Relaxed structures from a DFT study of CH2CCCCH adsorbed on Co/Si-terminated CoSi2(110)

They can include metastable forms and reference structures, such as a clean host or a free molecule. Learned potentials proposed many of the starting structures, and made any amorphous part.

A slab (C5Co30H3Si60), relaxed in rev-vdW-DF2 with the first 54 atoms held:
98
Lattice="11.3475 0 0 -3.7825 10.6985 0 0 0 25" pbc="T T F"
Co 0 0 6
Si 6.935 0.446 6
Si 9.456 1.337 6
Co 5.043 1.783 6
Si 0.63 2.229 6
Si 3.152 3.12 6
Co -1.261 3.566 6
Si 5.674 4.012 6
Si 8.195 4.904 6
Co 3.783 5.349 6
Si -0.63 5.795 6
Si 1.891 6.687 6
Co -2.522 7.132 6
Si 4.413 7.578 6
Si 6.935 8.47 6
Co 2.522 8.915 6
Si -1.891 9.361 6
Si 0.63 10.253 6
Si 1.261 0.446 7.891
Co 8.195 0.892 7.891
Si 3.783 1.337 7.891
Si 6.304 2.229 7.891
Co 1.891 2.675 7.891
Si 8.826 3.12 7.891
Si 0 4.012 7.891
Co 6.935 4.458 7.891
Si 2.522 4.904 7.891
Si 5.043 5.795 7.891
Co 0.63 6.241 7.891
Si 7.565 6.687 7.891
Si -1.261 7.578 7.891
Co 5.674 8.024 7.891
Si 1.261 8.47 7.891
Si 3.782 9.361 7.891
Co -0.63 9.807 7.891
Si 6.304 10.253 7.891
Co 0 0 9.783
Si 6.935 0.446 9.783
Si 9.456 1.337 9.783
Co 5.043 1.783 9.783
Si 0.63 2.229 9.783
Si 3.152 3.12 9.783
Co -1.261 3.566 9.783
Si 5.674 4.012 9.783
Si 8.195 4.904 9.783
Co 3.783 5.349 9.783
Si -0.63 5.795 9.783
Si 1.891 6.687 9.783
Co -2.522 7.132 9.783
Si 4.413 7.578 9.783
Si 6.935 8.47 9.783
Co 2.522 8.915 9.783
Si -1.891 9.361 9.783
Si 0.63 10.253 9.783
Co 1.894 2.661 11.64
Co 0.662 6.232 11.599
Co -0.685 9.816 11.622
Si 1.224 0.45 11.714
Co 8.204 0.914 11.695
Si 3.786 1.323 11.68
Si 6.29 2.23 11.679
Si 8.832 3.158 11.654
Si 0.009 4.011 11.68
Co 6.921 4.448 11.658
Si 2.539 4.882 11.674
Si 5.033 5.785 11.678
Si 7.572 6.669 11.662
Si -1.24 7.562 11.666
Si 1.221 8.483 11.659
Si 3.71 9.341 11.748
Si 6.311 10.246 11.68
Co 5.661 8.041 11.821
Si 9.523 1.444 13.471
Co 5.045 1.716 13.549
Si 0.649 2.251 13.535
Si 3.178 3.093 13.515
Co -1.244 3.594 13.55
Si 5.631 3.966 13.524
Si 8.235 4.916 13.489
Co 3.773 5.333 13.546
Si -0.572 5.803 13.518
Si 1.865 6.607 13.517
Co -2.455 7.1 13.503
Co 11.302 0.038 13.626
Si 6.955 0.441 13.554
Co 2.28 8.858 13.63
Si -1.91 9.36 13.561
Si 0.498 10.227 13.576
Si 4.378 7.543 13.68
Si 7.007 8.293 13.667
C 4.391 10.205 14.715
C 5.732 10.466 14.737
C 3.828 8.863 14.964
C 6.799 9.555 15.026
C 2.653 8.671 15.71
H 2.36 7.673 16.04
H 7.313 9.487 15.99
H 2.26 9.496 16.312

A slab (C5Co30H3Si60), relaxed in rev-vdW-DF2 with the first 54 atoms held:
98
Lattice="11.3475 0 0 -3.7825 10.6985 0 0 0 25" pbc="T T F"
Co 0 0 6
Si 6.935 0.446 6
Si 9.456 1.337 6
Co 5.043 1.783 6
Si 0.63 2.229 6
Si 3.152 3.12 6
Co -1.261 3.566 6
Si 5.674 4.012 6
Si 8.195 4.904 6
Co 3.783 5.349 6
Si -0.63 5.795 6
Si 1.891 6.687 6
Co -2.522 7.132 6
Si 4.413 7.578 6
Si 6.935 8.47 6
Co 2.522 8.915 6
Si -1.891 9.361 6
Si 0.63 10.253 6
Si 1.261 0.446 7.891
Co 8.195 0.892 7.891
Si 3.783 1.337 7.891
Si 6.304 2.229 7.891
Co 1.891 2.675 7.891
Si 8.826 3.12 7.891
Si 0 4.012 7.891
Co 6.935 4.458 7.891
Si 2.522 4.904 7.891
Si 5.043 5.795 7.891
Co 0.63 6.241 7.891
Si 7.565 6.687 7.891
Si -1.261 7.578 7.891
Co 5.674 8.024 7.891
Si 1.261 8.47 7.891
Si 3.782 9.361 7.891
Co -0.63 9.807 7.891
Si 6.304 10.253 7.891
Co 0 0 9.783
Si 6.935 0.446 9.783
Si 9.456 1.337 9.783
Co 5.043 1.783 9.783
Si 0.63 2.229 9.783
Si 3.152 3.12 9.783
Co -1.261 3.566 9.783
Si 5.674 4.012 9.783
Si 8.195 4.904 9.783
Co 3.783 5.349 9.783
Si -0.63 5.795 9.783
Si 1.891 6.687 9.783
Co -2.522 7.132 9.783
Si 4.413 7.578 9.783
Si 6.935 8.47 9.783
Co 2.522 8.915 9.783
Si -1.891 9.361 9.783
Si 0.63 10.253 9.783
Co 1.86 2.683 11.599
Co 0.628 6.254 11.64
Co -0.575 9.798 11.621
Si 1.301 0.431 11.66
Si 3.762 1.352 11.666
Si 6.297 2.248 11.662
Si 8.836 3.13 11.678
Si -0.017 4.033 11.674
Co 6.949 4.468 11.657
Si 2.513 4.904 11.68
Si 5.037 5.757 11.654
Si 7.579 6.686 11.678
Si -1.265 7.592 11.68
Co 5.664 8.001 11.694
Si 1.298 8.465 11.716
Si 3.774 9.368 11.681
Si 6.377 10.273 11.748
Co 8.208 0.874 11.823
Co 4.976 1.819 13.501
Si 0.656 2.305 13.517
Si 3.09 3.112 13.519
Co -1.252 3.582 13.546
Si 5.637 4.001 13.49
Si 8.237 4.95 13.525
Si -0.658 5.823 13.515
Si 1.87 6.662 13.538
Co -2.526 7.202 13.55
Si 4.342 7.471 13.468
Co 0.243 0.053 13.631
Co 3.765 5.319 13.55
Si 6.91 8.474 13.553
Co 2.568 8.876 13.629
Si -1.756 9.387 13.576
Si 0.648 10.255 13.562
Si 6.859 0.621 13.664
Si 9.494 1.37 13.681
C 4.351 9.15 14.739
C 5.692 9.406 14.718
C 10.042 0.048 14.966
C 3.284 10.062 15.027
C 11.217 0.241 15.712
H 0.162 1.24 16.041
H 2.773 10.134 15.992
H -3.517 10.116 16.314

A slab (C5Co30H3Si60), relaxed in rev-vdW-DF2 with the first 54 atoms held:
98
Lattice="11.3475 0 0 -3.7825 10.6985 0 0 0 25" pbc="T T F"
Co 0 0 6
Si 6.935 0.446 6
Si 9.456 1.337 6
Co 5.043 1.783 6
Si 0.63 2.229 6
Si 3.152 3.12 6
Co -1.261 3.566 6
Si 5.674 4.012 6
Si 8.195 4.904 6
Co 3.783 5.349 6
Si -0.63 5.795 6
Si 1.891 6.687 6
Co -2.522 7.132 6
Si 4.413 7.578 6
Si 6.935 8.47 6
Co 2.522 8.915 6
Si -1.891 9.361 6
Si 0.63 10.253 6
Si 1.261 0.446 7.891
Co 8.195 0.892 7.891
Si 3.783 1.337 7.891
Si 6.304 2.229 7.891
Co 1.891 2.675 7.891
Si 8.826 3.12 7.891
Si 0 4.012 7.891
Co 6.935 4.458 7.891
Si 2.522 4.904 7.891
Si 5.043 5.795 7.891
Co 0.63 6.241 7.891
Si 7.565 6.687 7.891
Si -1.261 7.578 7.891
Co 5.674 8.024 7.891
Si 1.261 8.47 7.891
Si 3.782 9.361 7.891
Co -0.63 9.807 7.891
Si 6.304 10.253 7.891
Co 0 0 9.783
Si 6.935 0.446 9.783
Si 9.456 1.337 9.783
Co 5.043 1.783 9.783
Si 0.63 2.229 9.783
Si 3.152 3.12 9.783
Co -1.261 3.566 9.783
Si 5.674 4.012 9.783
Si 8.195 4.904 9.783
Co 3.783 5.349 9.783
Si -0.63 5.795 9.783
Si 1.891 6.687 9.783
Co -2.522 7.132 9.783
Si 4.413 7.578 9.783
Si 6.935 8.47 9.783
Co 2.522 8.915 9.783
Si -1.891 9.361 9.783
Si 0.63 10.253 9.783
Co 8.186 0.901 11.597
Co 1.955 2.696 11.605
Co 0.674 6.206 11.616
Si 1.188 8.459 11.647
Co -0.694 9.778 11.609
Si 1.265 0.482 11.677
Si 3.782 1.29 11.677
Si 6.301 2.202 11.669
Si 8.869 3.064 11.651
Si 0.068 3.988 11.65
Si 5.057 5.811 11.699
Si -1.261 7.524 11.72
Co 5.635 8.054 11.717
Si 3.733 9.42 11.659
Si 6.286 10.291 11.674
Co 6.979 4.47 11.789
Si 2.606 4.924 11.769
Si 7.595 6.714 11.752
Si 4.095 7.709 13.443
Co -0.029 0.208 13.525
Co 5.056 1.605 13.545
Co -1.075 3.301 13.494
Si 5.623 3.833 13.48
Si -0.504 5.643 13.548
Si 6.96 8.605 13.526
Co 2.306 9.097 13.498
Si 7.041 0.485 13.572
Si 9.284 1.239 13.635
Si 3.208 3.084 13.578
Si 8.44 4.669 13.557
Si 1.792 6.761 13.567
Si -1.984 9.387 13.589
Si 0.976 2.288 13.682
Co 3.93 5.339 13.703
Co -2.414 7.054 13.676
Si 0.288 10.184 13.667
C 6.308 7.453 14.877
C 7.428 6.748 15.032
C 4.916 7.052 14.982
C 8.242 5.666 15.129
C 4.352 6.034 15.751
H 8.845 5.449 16.018
H 3.28 6.024 15.964
H 4.978 5.468 16.45

A slab (C5Co30H3Si60), relaxed in rev-vdW-DF2 with the first 54 atoms held:
98
Lattice="11.3475 0 0 -3.7825 10.6985 0 0 0 25" pbc="T T F"
Co 0 0 6
Si 6.935 0.446 6
Si 9.456 1.337 6
Co 5.043 1.783 6
Si 0.63 2.229 6
Si 3.152 3.12 6
Co -1.261 3.566 6
Si 5.674 4.012 6
Si 8.195 4.904 6
Co 3.783 5.349 6
Si -0.63 5.795 6
Si 1.891 6.687 6
Co -2.522 7.132 6
Si 4.413 7.578 6
Si 6.935 8.47 6
Co 2.522 8.915 6
Si -1.891 9.361 6
Si 0.63 10.253 6
Si 1.261 0.446 7.891
Co 8.195 0.892 7.891
Si 3.783 1.337 7.891
Si 6.304 2.229 7.891
Co 1.891 2.675 7.891
Si 8.826 3.12 7.891
Si 0 4.012 7.891
Co 6.935 4.458 7.891
Si 2.522 4.904 7.891
Si 5.043 5.795 7.891
Co 0.63 6.241 7.891
Si 7.565 6.687 7.891
Si -1.261 7.578 7.891
Co 5.674 8.024 7.891
Si 1.261 8.47 7.891
Si 3.782 9.361 7.891
Co -0.63 9.807 7.891
Si 6.304 10.253 7.891
Co 0 0 9.783
Si 6.935 0.446 9.783
Si 9.456 1.337 9.783
Co 5.043 1.783 9.783
Si 0.63 2.229 9.783
Si 3.152 3.12 9.783
Co -1.261 3.566 9.783
Si 5.674 4.012 9.783
Si 8.195 4.904 9.783
Co 3.783 5.349 9.783
Si -0.63 5.795 9.783
Si 1.891 6.687 9.783
Co -2.522 7.132 9.783
Si 4.413 7.578 9.783
Si 6.935 8.47 9.783
Co 2.522 8.915 9.783
Si -1.891 9.361 9.783
Si 0.63 10.253 9.783
Co 6.904 4.423 11.609
Co 0.612 6.229 11.607
Co 5.71 8.044 11.607
Si 1.279 0.474 11.687
Co 8.197 0.881 11.715
Si 3.795 1.324 11.733
Si 6.271 2.202 11.736
Co 1.935 2.734 11.718
Si 8.811 3.11 11.682
Si -0.014 4.009 11.685
Si 2.508 4.985 11.656
Si 5.062 5.833 11.655
Si 7.553 6.645 11.653
Si -1.266 7.527 11.664
Si 1.25 8.448 11.713
Si 3.804 9.338 11.683
Co -0.633 9.796 11.655
Si 6.343 10.248 11.704
Si 6.84 0.343 13.524
Si 9.616 1.253 13.523
Si 3.296 3.435 13.47
Co 10.054 3.522 13.547
Si 5.667 4.147 13.549
Si -0.606 5.739 13.549
Co 3.762 5.661 13.508
Co 8.78 6.945 13.498
Co 2.602 8.745 13.549
Si -1.883 9.099 13.488
Si 0.648 2.242 13.568
Si 8.094 4.771 13.586
Si 1.674 6.625 13.619
Si 6.98 8.39 13.581
Si 0.644 10.177 13.623
Co -3.638 10.58 13.622
Co 5.023 1.77 13.658
Si 4.675 7.752 13.665
C 1.83 0.21 14.709
C 1.972 1.567 14.776
C -0.836 9.901 14.841
C 3.214 2.303 14.946
C 4.334 1.999 15.725
H -0.67 9.458 15.831
H 5.053 2.776 15.992
H 4.31 1.135 16.396

A slab (C5Co30H3Si60), relaxed in rev-vdW-DF2 with the first 54 atoms held:
98
Lattice="11.3475 0 0 -3.7825 10.6985 0 0 0 25" pbc="T T F"
Co 0 0 6
Si 6.935 0.446 6
Si 9.456 1.337 6
Co 5.043 1.783 6
Si 0.63 2.229 6
Si 3.152 3.12 6
Co -1.261 3.566 6
Si 5.674 4.012 6
Si 8.195 4.904 6
Co 3.783 5.349 6
Si -0.63 5.795 6
Si 1.891 6.687 6
Co -2.522 7.132 6
Si 4.413 7.578 6
Si 6.935 8.47 6
Co 2.522 8.915 6
Si -1.891 9.361 6
Si 0.63 10.253 6
Si 1.261 0.446 7.891
Co 8.195 0.892 7.891
Si 3.783 1.337 7.891
Si 6.304 2.229 7.891
Co 1.891 2.675 7.891
Si 8.826 3.12 7.891
Si 0 4.012 7.891
Co 6.935 4.458 7.891
Si 2.522 4.904 7.891
Si 5.043 5.795 7.891
Co 0.63 6.241 7.891
Si 7.565 6.687 7.891
Si -1.261 7.578 7.891
Co 5.674 8.024 7.891
Si 1.261 8.47 7.891
Si 3.782 9.361 7.891
Co -0.63 9.807 7.891
Si 6.304 10.253 7.891
Co 0 0 9.783
Si 6.935 0.446 9.783
Si 9.456 1.337 9.783
Co 5.043 1.783 9.783
Si 0.63 2.229 9.783
Si 3.152 3.12 9.783
Co -1.261 3.566 9.783
Si 5.674 4.012 9.783
Si 8.195 4.904 9.783
Co 3.783 5.349 9.783
Si -0.63 5.795 9.783
Si 1.891 6.687 9.783
Co -2.522 7.132 9.783
Si 4.413 7.578 9.783
Si 6.935 8.47 9.783
Co 2.522 8.915 9.783
Si -1.891 9.361 9.783
Si 0.63 10.253 9.783
Co 8.173 0.893 11.589
Co 1.934 2.666 11.592
Si 2.511 4.898 11.647
Co 0.639 6.226 11.615
Co -0.675 9.791 11.61
Si 1.268 0.464 11.666
Si 3.792 1.299 11.682
Si 6.294 2.211 11.689
Si 8.854 3.069 11.662
Si 0.046 3.99 11.662
Si 5.05 5.814 11.712
Si -1.266 7.555 11.709
Co 5.674 8.046 11.731
Si 1.207 8.461 11.669
Si 3.753 9.37 11.712
Si 6.274 10.296 11.67
Co 6.978 4.466 11.773
Si 7.595 6.703 11.751
Co -0.033 0.257 13.502
Co -1.119 3.341 13.513
Si 5.546 3.903 13.458
Co 3.691 5.279 13.486
Si -0.545 5.673 13.541
Si 4.192 7.568 13.516
Si 7.023 8.67 13.498
Co 2.342 9.045 13.524
Si 7.024 0.469 13.556
Si 9.267 1.258 13.626
Co 5.05 1.626 13.557
Si 3.189 3.029 13.59
Si 8.386 4.742 13.577
Si 1.816 6.733 13.584
Co -2.427 7.12 13.644
Si -1.957 9.44 13.592
Si 0.349 10.186 13.642
Si 0.935 2.325 13.661
C 6.381 7.788 15.018
C 8.178 5.816 15.109
C 7.405 6.939 15.052
C 4.966 7.603 15.261
H 8.814 5.61 15.979
H 3.232 7.271 16.45
C 4.313 7.422 16.424
H 4.842 7.436 17.381
